Relaxed structures from a DFT study of these cases:
- HfCl4 adsorbed on a full inhibitor layer of (dimethylamino)dimethyl(octyl)silane (bound by SiMe2(nOct)(NMe2) → SiC11H26N* + CH3*; 1.3 per nm²) on bare W(110)
- the reaction HfCl4 → HfCl3* + Cl* at a full inhibitor layer of (dimethylamino)dimethyl(octyl)silane (bound by SiMe2(nOct)(NMe2) → SiC11H26N* + CH3*; 1.3 per nm²) on bare W(110)
- HfCl4 adsorbed on a full inhibitor layer of (dimethylamino)dimethyl(octyl)silane (bound by SiMe2(nOct)(NMe2) → SiC11H26N* + CH3*; 1.3 per nm²), less one molecule per cell, on bare W(110)
- the reaction HfCl4 → HfCl3* + Cl* at a full inhibitor layer of (dimethylamino)dimethyl(octyl)silane (bound by SiMe2(nOct)(NMe2) → SiC11H26N* + CH3*; 1.3 per nm²), less one molecule per cell, on bare W(110)

They can include metastable forms and reference structures, such as a clean host or a free molecule. Learned potentials proposed many of the starting structures, and made any amorphous part.

A slab (C24Cl4H58HfN2Si2W84), relaxed in r2SCAN+rVV10 with the first 42 atoms held:
175
Lattice="12.9382 0 0 -5.9863 11.47 0 0 0 30" pbc="T T F"
W 3.862 0.273 6
W 11.586 0.819 6
W 6.373 1.365 6
W 1.159 1.912 6
W 8.883 2.458 6
W 3.669 3.004 6
W -1.545 3.55 6
W 6.179 4.096 6
W 0.965 4.643 6
W 8.69 5.189 6
W 3.476 5.735 6
W -1.738 6.281 6
W 5.986 6.827 6
W 0.772 7.374 6
W 8.497 7.92 6
W 3.283 8.466 6
W -1.931 9.012 6
W 5.793 9.558 6
W 0.579 10.104 6
W -4.635 10.651 6
W 3.09 11.197 6
W 0 0 8.235
W 7.724 0.546 8.235
W 2.51 1.092 8.235
W 10.235 1.639 8.235
W 5.021 2.185 8.235
W -0.193 2.731 8.235
W 7.531 3.277 8.235
W 2.317 3.823 8.235
W 10.042 4.37 8.235
W 4.828 4.916 8.235
W -0.386 5.462 8.235
W 7.338 6.008 8.235
W 2.124 6.554 8.235
W -3.09 7.101 8.235
W 4.635 7.647 8.235
W -0.579 8.193 8.235
W 7.145 8.739 8.235
W 1.931 9.285 8.235
W -3.283 9.832 8.235
W 4.441 10.378 8.235
W -0.772 10.924 8.235
W 3.865 0.28 10.481
W 11.583 0.823 10.477
W 6.383 1.346 10.458
W 1.162 1.923 10.459
W 8.891 2.464 10.472
W 3.667 3.025 10.474
W -1.534 3.568 10.484
W 6.174 4.088 10.483
W 0.96 4.641 10.48
W 8.675 5.192 10.453
W 3.477 5.739 10.472
W -1.744 6.278 10.472
W 5.977 6.815 10.495
W 0.762 7.359 10.48
W 8.502 7.92 10.465
W 3.283 8.473 10.476
W -1.928 9.025 10.471
W 5.793 9.555 10.47
W 0.587 10.102 10.467
W -4.633 10.652 10.472
W 3.091 11.202 10.465
W 0.015 0.02 12.595
W 7.71 0.53 12.619
W 2.544 1.103 12.643
W 10.256 1.63 12.638
W 7.585 3.265 12.617
W 2.372 3.834 12.602
W 7.393 5.998 12.617
W 2.148 6.572 12.616
W -3.085 7.12 12.609
W 4.616 7.642 12.638
W -0.6 8.227 12.611
W 1.898 9.28 12.627
W -3.319 9.823 12.647
W 5.051 2.22 12.66
W -0.155 2.737 12.694
W 10.067 4.353 12.669
W 7.126 8.767 12.667
W 4.457 10.389 12.66
W -0.791 10.954 12.692
W 4.879 4.925 12.836
W -0.403 5.508 12.781
C 5.346 8.935 14.349
C -2.581 11.082 14.361
H 0.422 2.233 14.622
H 2.947 0.58 14.713
H 6.398 8.992 14.74
H 4.891 9.918 14.69
Si -1.473 4.085 14.845
H -1.53 11.119 14.756
H 7.839 0.876 14.886
H 7.397 5.36 14.929
Si 5.5 3.06 14.992
N -0.451 5.662 15.024
H 4.837 8.182 14.979
H -3.085 10.295 14.96
N 5.312 4.93 15.083
H -2.227 6.807 15.224
H -5.647 11.448 15.218
H 7.961 3.29 15.304
H 1.427 4.788 15.322
H -0.711 7.737 15.333
C -0.274 2.69 15.387
H 6.369 6.727 15.444
C 6.516 5.649 15.528
H 1.395 6.549 15.501
H 11.166 1.126 15.642
C -1.201 6.787 15.601
H 3.299 4.857 15.695
C 0.842 5.62 15.706
C 7.185 2.713 15.834
H 4.027 6.453 15.782
H 1.792 10.032 15.804
C 7.686 1.271 15.915
C 4.209 5.388 15.944
H 3.187 2.727 16.01
H 0.465 3.173 16.036
H 5.857 0.196 16.108
C 12.071 1.497 16.145
H 7.972 9.256 16.1
C 0.155 0.373 16.238
H 8.697 1.263 16.34
C 4.211 2.473 16.284
H 9.57 4.947 16.28
H 4.278 1.394 16.401
C 10.341 4.182 16.369
H 9.848 3.221 16.523
H 1.121 0.792 16.556
H 6.754 5.41 16.573
C 6.801 0.281 16.652
H -1.23 6.711 16.696
H 7.157 3.141 16.848
H 0.718 5.52 16.794
C 1.415 10.354 16.786
H 8.701 6.98 16.938
H 5.78 10.256 16.855
H 4.448 5.225 17.002
H 0.613 9.651 17.045
H 3.519 8.471 17.101
C 7.82 9.601 17.133
H 11.773 1.816 17.15
H 4.471 2.958 17.238
C 6.747 10.683 17.151
H -1.985 4.395 17.254
H -4.163 10.043 17.439
H 6.551 0.675 17.646
H 3.363 10.877 17.583
H 6.56 7.959 17.709
C 2.513 10.231 17.835
C 8.603 7.339 17.97
C 7.515 8.404 18.017
C 3 8.797 18.013
H 2.13 8.134 18.117
H -3.371 7.8 18.219
H 6.614 11.053 18.177
Cl 1.713 3.362 18.61
H 4.865 6.767 18.579
H 7.363 5.714 18.7
H 9.093 5.397 18.83
H 2.127 10.597 18.796
Cl 3.792 0.042 18.862
C 8.331 6.174 18.912
H 7.372 8.736 19.054
H 4.806 9.232 19.1
C 3.912 8.609 19.219
C 4.318 7.159 19.44
Hf 3.542 2.251 19.507
Cl 5.513 3.474 19.591
H 3.438 6.524 19.585
H 8.304 6.512 19.951
H 3.398 8.984 20.111
H 4.962 7.044 20.314
Cl 2.967 2.073 21.725

A slab (C24Cl4H58HfN2Si2W84), relaxed in r2SCAN+rVV10 with the first 42 atoms held:
175
Lattice="12.9382 0 0 -5.9863 11.47 0 0 0 30" pbc="T T F"
W 3.862 0.273 6
W 11.586 0.819 6
W 6.373 1.365 6
W 1.159 1.912 6
W 8.883 2.458 6
W 3.669 3.004 6
W -1.545 3.55 6
W 6.179 4.096 6
W 0.965 4.643 6
W 8.69 5.189 6
W 3.476 5.735 6
W -1.738 6.281 6
W 5.986 6.827 6
W 0.772 7.374 6
W 8.497 7.92 6
W 3.283 8.466 6
W -1.931 9.012 6
W 5.793 9.558 6
W 0.579 10.104 6
W -4.635 10.651 6
W 3.09 11.197 6
W 0 0 8.235
W 7.724 0.546 8.235
W 2.51 1.092 8.235
W 10.235 1.639 8.235
W 5.021 2.185 8.235
W -0.193 2.731 8.235
W 7.531 3.277 8.235
W 2.317 3.823 8.235
W 10.042 4.37 8.235
W 4.828 4.916 8.235
W -0.386 5.462 8.235
W 7.338 6.008 8.235
W 2.124 6.554 8.235
W -3.09 7.101 8.235
W 4.635 7.647 8.235
W -0.579 8.193 8.235
W 7.145 8.739 8.235
W 1.931 9.285 8.235
W -3.283 9.832 8.235
W 4.441 10.378 8.235
W -0.772 10.924 8.235
W 3.863 0.278 10.476
W 11.583 0.825 10.477
W 6.386 1.353 10.466
W 1.162 1.922 10.457
W 8.89 2.465 10.48
W 3.665 3.024 10.469
W -1.534 3.567 10.484
W 6.176 4.088 10.486
W 0.959 4.64 10.479
W 8.671 5.187 10.461
W 3.477 5.74 10.469
W -1.745 6.278 10.473
W 5.979 6.817 10.491
W 0.762 7.358 10.481
W 8.505 7.921 10.463
W 3.284 8.473 10.474
W -1.927 9.025 10.472
W 5.793 9.557 10.469
W 0.587 10.101 10.465
W -4.632 10.652 10.473
W 3.089 11.204 10.466
W 0.021 0.017 12.598
W 7.715 0.519 12.616
W 2.546 1.098 12.643
W 10.262 1.626 12.638
W 5.032 2.218 12.635
W 2.374 3.834 12.597
W 7.387 6.006 12.609
W 2.148 6.57 12.617
W -3.087 7.119 12.61
W 4.613 7.641 12.632
W -0.597 8.223 12.613
W 1.901 9.275 12.626
W -3.314 9.824 12.65
W -0.152 2.732 12.692
W 7.582 3.261 12.682
W 10.072 4.352 12.669
W 7.132 8.769 12.664
W 4.46 10.394 12.657
W -0.785 10.95 12.686
W 4.875 4.937 12.821
W -0.399 5.51 12.778
C 5.36 8.94 14.33
C -2.552 11.088 14.364
H 0.457 2.216 14.6
H 2.981 0.587 14.718
H 6.403 8.969 14.746
H 4.908 9.911 14.695
H 8.238 3.331 14.805
Si -1.452 4.066 14.836
H -1.498 11.122 14.758
Si 5.661 3.139 14.882
H 4.82 8.161 14.907
H 7.332 5.554 15.013
N -0.446 5.652 15.019
H -3.054 10.301 14.964
N 5.29 4.946 15.079
H 7.184 0.766 15.229
H -2.232 6.78 15.233
H -5.571 11.438 15.227
H 1.445 4.805 15.296
H -0.726 7.724 15.34
C -0.235 2.676 15.367
H 8.84 1.26 15.477
C 7.453 2.913 15.491
H 1.387 6.559 15.492
H 6.181 6.81 15.53
C 6.411 5.748 15.587
C -1.204 6.767 15.606
H 11.228 1.099 15.658
H 3.311 4.566 15.675
C 0.85 5.621 15.694
C 7.816 1.461 15.817
H 3.793 6.261 15.778
C 4.128 5.232 15.934
H 0.509 3.175 15.998
H 3.058 10.507 15.972
C 12.134 1.484 16.146
H 3.572 2.363 16.075
H 8.033 9.227 16.147
C 0.226 0.366 16.244
H 4.932 1.261 16.347
C 4.643 2.309 16.268
H 9.627 4.915 16.327
H 7.591 3.546 16.377
C 10.401 4.15 16.392
H 1.187 0.79 16.567
H 9.919 3.187 16.559
H 6.623 5.496 16.634
H -1.227 6.685 16.701
H 0.735 5.508 16.782
H 5.852 10.249 16.841
H 3.983 8.495 16.89
H 4.383 5.095 16.993
H 8.626 6.936 16.966
H 2.237 8.372 16.991
H 0.849 10.602 17.045
C 2.991 10.391 17.061
H 11.841 1.811 17.151
H 4.883 2.815 17.215
C 7.871 9.589 17.173
C 6.808 10.679 17.158
C 7.684 1.096 17.296
H -1.897 4.364 17.257
C 3.104 8.908 17.402
H -4.109 10.018 17.491
H 3.851 10.926 17.485
C 1.712 11.061 17.549
H 6.759 1.519 17.698
H 6.542 8.008 17.781
H 8.5 1.572 17.856
C 8.56 7.293 18.001
C 7.525 8.409 18.068
H -3.39 7.705 18.238
H 6.648 11.054 18.178
Cl 1.89 3.192 18.436
H 1.577 10.882 18.62
H 2.7 6.503 18.73
H 4.438 6.804 18.698
H 8.955 5.313 18.824
H 7.244 5.741 18.752
Cl -1.889 11.459 18.836
C 8.246 6.136 18.939
C 3.239 8.601 18.89
H 7.418 8.751 19.105
C 3.496 7.122 19.154
H 4.064 9.196 19.301
H 2.337 8.915 19.423
Hf 3.655 2.154 19.518
Cl 5.518 3.513 19.732
H 8.272 6.46 19.982
H 3.556 6.904 20.222
Cl 2.901 1.908 21.675

A slab (C24H58N2Si2W84), relaxed in r2SCAN+rVV10 with the first 42 atoms held:
170
Lattice="12.9382 0 0 -5.9863 11.47 0 0 0 27.5" pbc="T T F"
W 3.862 0.273 6
W 11.586 0.819 6
W 6.373 1.365 6
W 1.159 1.912 6
W 8.883 2.458 6
W 3.669 3.004 6
W -1.545 3.55 6
W 6.179 4.096 6
W 0.965 4.643 6
W 8.69 5.189 6
W 3.476 5.735 6
W -1.738 6.281 6
W 5.986 6.827 6
W 0.772 7.374 6
W 8.497 7.92 6
W 3.283 8.466 6
W -1.931 9.012 6
W 5.793 9.558 6
W 0.579 10.104 6
W -4.635 10.651 6
W 3.09 11.197 6
W 0 0 8.235
W 7.724 0.546 8.235
W 2.51 1.092 8.235
W 10.235 1.639 8.235
W 5.021 2.185 8.235
W -0.193 2.731 8.235
W 7.531 3.277 8.235
W 2.317 3.823 8.235
W 10.042 4.37 8.235
W 4.828 4.916 8.235
W -0.386 5.462 8.235
W 7.338 6.008 8.235
W 2.124 6.554 8.235
W -3.09 7.101 8.235
W 4.635 7.647 8.235
W -0.579 8.193 8.235
W 7.145 8.739 8.235
W 1.931 9.285 8.235
W -3.283 9.832 8.235
W 4.441 10.378 8.235
W -0.772 10.924 8.235
W 3.863 0.278 10.475
W 11.583 0.824 10.478
W 6.386 1.354 10.467
W 1.161 1.922 10.457
W 8.889 2.465 10.48
W 3.666 3.024 10.468
W -1.535 3.566 10.484
W 6.176 4.088 10.486
W 0.959 4.641 10.478
W 8.671 5.186 10.461
W 3.477 5.739 10.469
W -1.745 6.278 10.473
W 5.979 6.817 10.491
W 0.762 7.359 10.48
W 8.505 7.92 10.463
W 3.284 8.474 10.473
W -1.927 9.025 10.472
W 5.793 9.557 10.468
W 0.587 10.101 10.465
W -4.632 10.652 10.473
W 3.089 11.204 10.466
W 0.021 0.016 12.597
W 7.714 0.519 12.616
W 2.547 1.1 12.642
W 10.263 1.626 12.639
W 5.032 2.221 12.636
W 2.374 3.836 12.595
W 7.388 6.005 12.608
W 2.147 6.572 12.616
W -3.086 7.119 12.61
W 4.613 7.64 12.63
W -0.598 8.224 12.613
W 1.901 9.275 12.626
W -0.15 2.732 12.692
W 7.581 3.261 12.685
W 10.074 4.351 12.671
W 7.132 8.769 12.663
W -3.314 9.825 12.65
W 4.46 10.393 12.656
W -0.786 10.952 12.685
W 4.876 4.936 12.823
W -0.397 5.51 12.778
C 5.36 8.938 14.33
C -2.552 11.093 14.361
H 0.454 2.217 14.608
H 2.983 0.592 14.716
H 6.404 8.967 14.744
H 4.908 9.91 14.694
H 8.242 3.339 14.798
Si -1.453 4.064 14.837
H -1.498 11.128 14.754
Si 5.655 3.135 14.901
H 4.82 8.159 14.906
N -0.443 5.65 15.022
H 7.334 5.556 15.011
H -3.054 10.307 14.962
N 5.292 4.95 15.077
H 7.191 0.774 15.232
H -2.226 6.781 15.233
H -5.568 11.436 15.238
H 1.447 4.801 15.292
H -0.717 7.721 15.342
C -0.237 2.674 15.378
H 8.848 1.27 15.475
C 7.458 2.921 15.486
H 1.388 6.554 15.501
H 6.184 6.814 15.525
H 11.228 1.092 15.646
C 6.413 5.751 15.583
C -1.199 6.766 15.607
H 3.312 4.575 15.663
C 0.852 5.614 15.696
C 7.824 1.472 15.816
H 3.796 6.271 15.766
C 4.128 5.241 15.926
H 0.506 3.169 16.015
H 3.065 10.523 15.97
C 12.126 1.478 16.147
H 3.577 2.366 16.097
H 8.038 9.226 16.16
C 0.221 0.363 16.254
C 4.65 2.315 16.292
H 9.625 4.919 16.324
H 4.926 1.261 16.367
H 7.598 3.557 16.369
C 10.398 4.154 16.392
H 1.18 0.789 16.582
H 9.914 3.192 16.561
H 6.625 5.501 16.631
H -1.223 6.684 16.703
H 0.738 5.495 16.785
H 5.85 10.239 16.841
H 3.992 8.512 16.893
H 4.377 5.103 16.985
H 8.611 6.925 16.973
H 2.246 8.388 16.988
H 0.859 10.619 17.045
H 11.819 1.801 17.149
C 2.999 10.407 17.059
C 7.867 9.585 17.186
C 6.802 10.674 17.165
C 7.694 1.113 17.297
H 4.854 2.784 17.26
H -1.902 4.369 17.258
C 3.111 8.925 17.401
H -4.115 10.016 17.511
H 3.859 10.942 17.481
C 1.72 11.077 17.549
H 6.772 1.539 17.698
H 6.533 8.007 17.782
H 8.516 1.585 17.851
C 8.546 7.282 18.009
C 7.515 8.402 18.076
H -3.402 7.688 18.245
H 6.634 11.046 18.185
H 1.59 10.896 18.621
H 2.707 6.526 18.732
H 4.444 6.83 18.701
H 8.945 5.306 18.832
H 7.232 5.724 18.761
C 8.233 6.125 18.948
C 3.241 8.622 18.89
H 7.406 8.74 19.114
C 3.502 7.146 19.158
H 4.062 9.221 19.303
H 2.335 8.934 19.418
H 8.259 6.451 19.99
H 3.56 6.929 20.226

A slab (C24H58N2Si2W84), relaxed in r2SCAN+rVV10 with the first 42 atoms held:
170
Lattice="12.9382 0 0 -5.9863 11.47 0 0 0 27.5" pbc="T T F"
W 3.862 0.273 6
W 11.586 0.819 6
W 6.373 1.365 6
W 1.159 1.912 6
W 8.883 2.458 6
W 3.669 3.004 6
W -1.545 3.55 6
W 6.179 4.096 6
W 0.965 4.643 6
W 8.69 5.189 6
W 3.476 5.735 6
W -1.738 6.281 6
W 5.986 6.827 6
W 0.772 7.374 6
W 8.497 7.92 6
W 3.283 8.466 6
W -1.931 9.012 6
W 5.793 9.558 6
W 0.579 10.104 6
W -4.635 10.651 6
W 3.09 11.197 6
W 0 0 8.235
W 7.724 0.546 8.235
W 2.51 1.092 8.235
W 10.235 1.639 8.235
W 5.021 2.185 8.235
W -0.193 2.731 8.235
W 7.531 3.277 8.235
W 2.317 3.823 8.235
W 10.042 4.37 8.235
W 4.828 4.916 8.235
W -0.386 5.462 8.235
W 7.338 6.008 8.235
W 2.124 6.554 8.235
W -3.09 7.101 8.235
W 4.635 7.647 8.235
W -0.579 8.193 8.235
W 7.145 8.739 8.235
W 1.931 9.285 8.235
W -3.283 9.832 8.235
W 4.441 10.378 8.235
W -0.772 10.924 8.235
W 3.863 0.278 10.478
W 11.583 0.823 10.474
W 6.385 1.352 10.465
W 1.162 1.922 10.458
W 8.889 2.464 10.477
W 3.665 3.025 10.469
W -1.533 3.567 10.483
W 6.175 4.089 10.486
W 0.959 4.642 10.477
W 8.673 5.189 10.458
W 3.476 5.739 10.469
W -1.745 6.279 10.473
W 5.978 6.816 10.494
W 0.762 7.36 10.48
W 8.505 7.921 10.465
W 3.283 8.472 10.473
W -1.927 9.025 10.473
W 5.793 9.555 10.469
W 0.588 10.104 10.468
W -4.632 10.652 10.473
W 3.09 11.202 10.465
W 0.021 0.015 12.596
W 7.708 0.522 12.629
W 2.543 1.097 12.65
W 10.272 1.626 12.625
W 5.026 2.222 12.634
W 2.373 3.834 12.597
W 7.391 6.008 12.612
W 2.151 6.571 12.616
W -3.085 7.119 12.612
W 4.616 7.64 12.637
W -0.597 8.223 12.614
W 1.902 9.275 12.627
W -0.149 2.732 12.687
W 7.581 3.273 12.653
W 10.081 4.351 12.672
W 7.132 8.767 12.668
W -3.315 9.825 12.654
W 4.464 10.388 12.65
W -0.79 10.953 12.69
W 4.877 4.931 12.83
W -0.395 5.503 12.779
C 5.344 8.929 14.349
C -2.557 11.088 14.369
H 0.405 2.215 14.644
H 2.984 0.589 14.727
H 6.394 8.981 14.746
H 4.894 9.917 14.679
H 7.336 0.762 14.834
H 8.21 3.404 14.802
H -1.498 11.121 14.753
Si 5.654 3.087 14.906
Si -1.471 4.082 14.852
H 7.383 5.497 14.96
N -0.412 5.637 15.022
H 4.819 8.181 14.974
H -3.055 10.303 14.973
H 8.983 1.341 15.147
N 5.333 4.915 15.083
H 1.456 4.725 15.263
H -2.153 6.826 15.258
H -0.613 7.717 15.336
H -5.621 11.436 15.302
C -0.286 2.673 15.41
C 7.474 2.847 15.445
C 7.952 1.401 15.523
H 1.458 6.48 15.458
H 6.26 6.767 15.51
H 11.168 1.096 15.627
C 6.479 5.701 15.559
C -1.121 6.78 15.615
H 3.357 4.591 15.723
C 0.894 5.56 15.671
H 3.886 6.274 15.799
H 1.828 10.239 15.915
C 4.196 5.238 15.959
H 0.452 3.151 16.066
C 12.046 1.483 16.161
H 3.618 2.398 16.239
H 7.956 9.25 16.228
C 0.133 0.365 16.308
C 4.699 2.291 16.343
H 9.612 4.99 16.316
H 3.448 10.76 16.303
H 4.92 1.222 16.358
H 7.608 3.353 16.41
C 10.379 4.221 16.405
H 9.885 3.268 16.596
H 6.723 5.442 16.597
H 1.079 0.789 16.672
H -1.128 6.703 16.711
C 2.425 10.727 16.7
H 0.797 5.455 16.763
H 2.332 8.082 16.773
C 7.91 0.685 16.87
H 5.731 10.25 16.862
H 4.471 5.101 17.013
H 11.701 1.808 17.149
H 8.566 6.952 17.051
C 6.679 10.679 17.21
H 6.894 0.683 17.279
H 5.009 2.707 17.308
H -1.923 4.452 17.269
C 7.747 9.592 17.252
H 3.938 8.484 17.35
H 8.537 1.229 17.589
C 2.881 8.447 17.65
H -4.251 10.027 17.616
H 6.426 7.973 17.769
C 2.399 9.863 17.951
C 8.444 7.299 18.085
C 7.382 8.392 18.113
H 6.489 11.051 18.226
H 1.376 9.82 18.347
H 2.956 6.45 18.436
H -3.526 7.729 18.369
H 3.016 10.321 18.732
H 7.136 5.706 18.768
C 2.719 7.456 18.798
H 8.854 5.326 18.91
C 8.118 6.128 19.001
H 1.665 7.429 19.101
H 7.214 8.716 19.148
H 4.648 7.813 19.717
H 8.092 6.445 20.046
C 3.594 7.774 20.005
H 3.336 8.738 20.446
H 3.489 7.017 20.784

A slab (C24H58N2Si2W84), relaxed in r2SCAN+rVV10 with the first 42 atoms held:
170
Lattice="12.9382 0 0 -5.9863 11.47 0 0 0 27.5" pbc="T T F"
W 3.862 0.273 6
W 11.586 0.819 6
W 6.373 1.365 6
W 1.159 1.912 6
W 8.883 2.458 6
W 3.669 3.004 6
W -1.545 3.55 6
W 6.179 4.096 6
W 0.965 4.643 6
W 8.69 5.189 6
W 3.476 5.735 6
W -1.738 6.281 6
W 5.986 6.827 6
W 0.772 7.374 6
W 8.497 7.92 6
W 3.283 8.466 6
W -1.931 9.012 6
W 5.793 9.558 6
W 0.579 10.104 6
W -4.635 10.651 6
W 3.09 11.197 6
W 0 0 8.235
W 7.724 0.546 8.235
W 2.51 1.092 8.235
W 10.235 1.639 8.235
W 5.021 2.185 8.235
W -0.193 2.731 8.235
W 7.531 3.277 8.235
W 2.317 3.823 8.235
W 10.042 4.37 8.235
W 4.828 4.916 8.235
W -0.386 5.462 8.235
W 7.338 6.008 8.235
W 2.124 6.554 8.235
W -3.09 7.101 8.235
W 4.635 7.647 8.235
W -0.579 8.193 8.235
W 7.145 8.739 8.235
W 1.931 9.285 8.235
W -3.283 9.832 8.235
W 4.441 10.378 8.235
W -0.772 10.924 8.235
W 3.864 0.279 10.48
W 11.582 0.823 10.475
W 6.383 1.348 10.458
W 1.162 1.923 10.459
W 8.89 2.464 10.474
W 3.665 3.025 10.472
W -1.534 3.567 10.484
W 6.174 4.088 10.484
W 0.959 4.642 10.479
W 8.675 5.191 10.455
W 3.476 5.739 10.47
W -1.744 6.278 10.473
W 5.977 6.816 10.495
W 0.761 7.359 10.481
W 8.503 7.92 10.466
W 3.284 8.473 10.475
W -1.928 9.025 10.473
W 5.793 9.555 10.469
W 0.587 10.103 10.468
W -4.632 10.652 10.473
W 3.091 11.202 10.465
W 0.016 0.018 12.593
W 7.707 0.528 12.624
W 2.542 1.1 12.648
W 10.261 1.627 12.634
W 5.036 2.226 12.648
W 7.584 3.267 12.624
W 2.37 3.835 12.602
W 7.394 6.005 12.617
W 2.15 6.573 12.615
W -3.083 7.119 12.611
W 4.616 7.645 12.637
W -0.599 8.224 12.614
W 1.898 9.277 12.626
W -0.152 2.734 12.689
W 10.076 4.35 12.669
W 7.128 8.77 12.668
W -3.316 9.824 12.654
W 4.461 10.39 12.656
W -0.793 10.955 12.693
W 4.874 4.926 12.832
W -0.399 5.502 12.783
C 5.34 8.935 14.353
C -2.565 11.088 14.37
H 2.964 0.588 14.721
H 0.389 2.212 14.657
H 6.398 9.002 14.733
H 4.889 9.928 14.676
H 7.411 0.757 14.788
H 7.426 5.38 14.847
H -1.509 11.132 14.759
Si -1.483 4.076 14.852
Si 5.52 3.078 14.974
H 8.018 3.307 15.034
N -0.421 5.627 15.029
H 4.837 8.204 15.009
H -3.063 10.304 14.975
N 5.342 4.949 15.064
H 1.44 4.697 15.286
H -2.153 6.829 15.259
H -5.657 11.421 15.314
C -0.31 2.665 15.418
H 6.406 6.745 15.4
H -0.607 7.706 15.362
C 6.558 5.668 15.471
H 1.455 6.455 15.475
H 11.135 1.092 15.59
C 7.279 2.747 15.648
C -1.126 6.771 15.627
C 7.764 1.302 15.699
H 8.858 1.278 15.652
C 0.881 5.54 15.686
H 3.361 4.848 15.772
H 4.059 6.464 15.784
H 1.955 10.098 15.893
C 4.27 5.406 15.962
C 12.001 1.473 16.148
H 3.308 2.672 16.121
H 0.42 3.132 16.092
C 0.079 0.35 16.316
C 4.356 2.454 16.341
H 9.572 4.997 16.266
H 7.91 9.247 16.265
H 4.446 1.37 16.418
C 10.325 4.215 16.374
H 9.808 3.268 16.531
H 6.836 5.421 16.502
H 7.376 3.203 16.644
H 1.02 0.768 16.699
H -1.145 6.683 16.722
H 6.225 0.254 16.797
H 0.772 5.438 16.777
H 5.656 10.242 16.836
C 7.304 0.436 16.864
C 2.056 10.573 16.88
H 4.566 5.273 17.009
H 3.13 10.763 17.014
H 11.633 1.796 17.129
H 8.526 6.961 17.105
H 2.344 7.826 17.056
C 6.596 10.668 17.208
H 4.612 2.876 17.319
H -2.008 4.426 17.264
C 7.657 9.576 17.283
H 6.322 7.94 17.706
H -4.357 10.002 17.693
H 7.47 0.969 17.809
H 0.515 9.372 17.774
C 2.38 8.33 18.03
C 1.569 9.617 17.958
C 8.327 7.284 18.134
C 7.252 8.364 18.11
H 3.436 8.576 18.205
H 6.381 11.044 18.217
H 2.629 5.512 18.293
H -3.672 7.719 18.495
H 6.993 5.663 18.695
H 8.703 5.295 18.936
H 0.845 7.133 18.941
H 1.6 10.118 18.934
C 7.955 6.088 18.999
C 1.899 7.38 19.119
H 7.021 8.677 19.136
C 2.717 6.1 19.21
H 3.777 6.325 19.355
H 2.393 5.469 20.04
H 7.859 6.379 20.048
H 1.926 7.902 20.082
